Relaxed structures from a DFT study of the aqueous cleavage of the Sn-O bond of Sn(OH)3-OSn(OH)3 (a cluster model of SnO2) by HCl; 3 further explicit waters, its parts already together

They can include metastable forms and fragments. Learned potentials proposed many of the starting structures.

The reactants' complex (1 Cl, 13 H, 10 O and 2 Sn atoms, singlet), relaxed in B3LYP-D4 in a continuum of water:
26
pbc="F F F"
O 2.039 -2.51 -0.616
Sn 0.531 -1.599 0.321
O -0.331 -0.965 -1.56
O 1.08 -2.314 2.102
O 1.383 0.306 0.457
Sn 0.695 2.301 -0.023
O 0.352 1.479 -1.84
O 0.13 4.197 -0.447
O -0.753 1.843 1.309
Cl -3.262 -1.703 -0.939
O -0.855 -3.29 -0.018
O -1.239 -0.676 1.194
O 2.529 2.82 0.552
H 2.014 -2.343 -1.572
H -1.318 -1.077 -1.587
H 0.499 -1.985 2.806
H -0.145 2.07 -2.429
H -0.776 4.229 -0.792
H -1.476 2.492 1.305
H -1.765 -2.996 -0.313
H -0.982 -3.846 0.773
H 2.33 0.28 0.676
H -1.151 0.341 1.272
H -2.054 -0.858 0.659
H 2.647 3.781 0.469
H -0.124 0.022 -1.759

The products' complex (1 Cl, 13 H, 10 O and 2 Sn atoms, singlet), relaxed in B3LYP-D4 in a continuum of water:
26
pbc="F F F"
O 0.952 -0.997 1.296
Sn -1.225 -1.264 1.351
O -0.963 -3.261 1.263
O -1.113 -1.09 3.362
O -1.074 -1.265 -0.826
Sn 1.35 1.434 -1.743
O -0.557 0.897 -2.161
O 2.192 3.212 -2.105
O 0.568 2.184 0
Cl 2.176 0.504 -3.879
O -3.221 -1.268 1.046
O -1.251 0.895 1.144
O 2.288 0.005 -0.66
H 1.446 -0.61 0.488
H -0.055 -3.503 1.502
H -1.235 -0.168 3.636
H -0.674 0.666 -3.098
H 2.7 3.194 -2.932
H -0.468 1.408 0.673
H -0.899 -0.399 -1.333
H -3.688 -1.18 1.892
H -0.454 -1.928 -1.174
H 1.244 2.505 0.617
H -2.083 1.224 0.764
H 2.747 -0.653 -1.207
H 1.297 -0.544 2.083

An intermediate (1 Cl, 13 H, 10 O and 2 Sn atoms, singlet), relaxed in B3LYP-D4 in a continuum of water:
26
pbc="F F F"
O 0.914 0.253 -3.622
Sn 0.403 0.525 -1.683
O 2.084 -0.236 -0.761
O 0.934 2.477 -1.654
O -0.426 0.761 0.291
Sn -0.513 -0.384 2.072
O -0.37 -1.76 3.541
O -0.947 -2.014 0.687
O 0.142 1.166 3.194
Cl -2.906 0.044 2.265
O -0.665 -1.234 -1.687
O -1.633 1.355 -2.346
O 1.539 -0.953 1.591
H 1.481 0.977 -3.929
H 1.831 -0.683 0.627
H 1.017 2.797 -0.742
H -1.177 -1.78 4.079
H -0.414 -2.808 0.863
H 0.253 1.963 2.652
H -0.292 -1.88 -2.308
H -0.824 -1.77 -0.319
H -0.917 1.595 0.376
H -1.805 2.265 -2.05
H -2.397 0.828 -2.054
H 2.187 -0.568 2.205
H 2.501 -0.934 -1.29
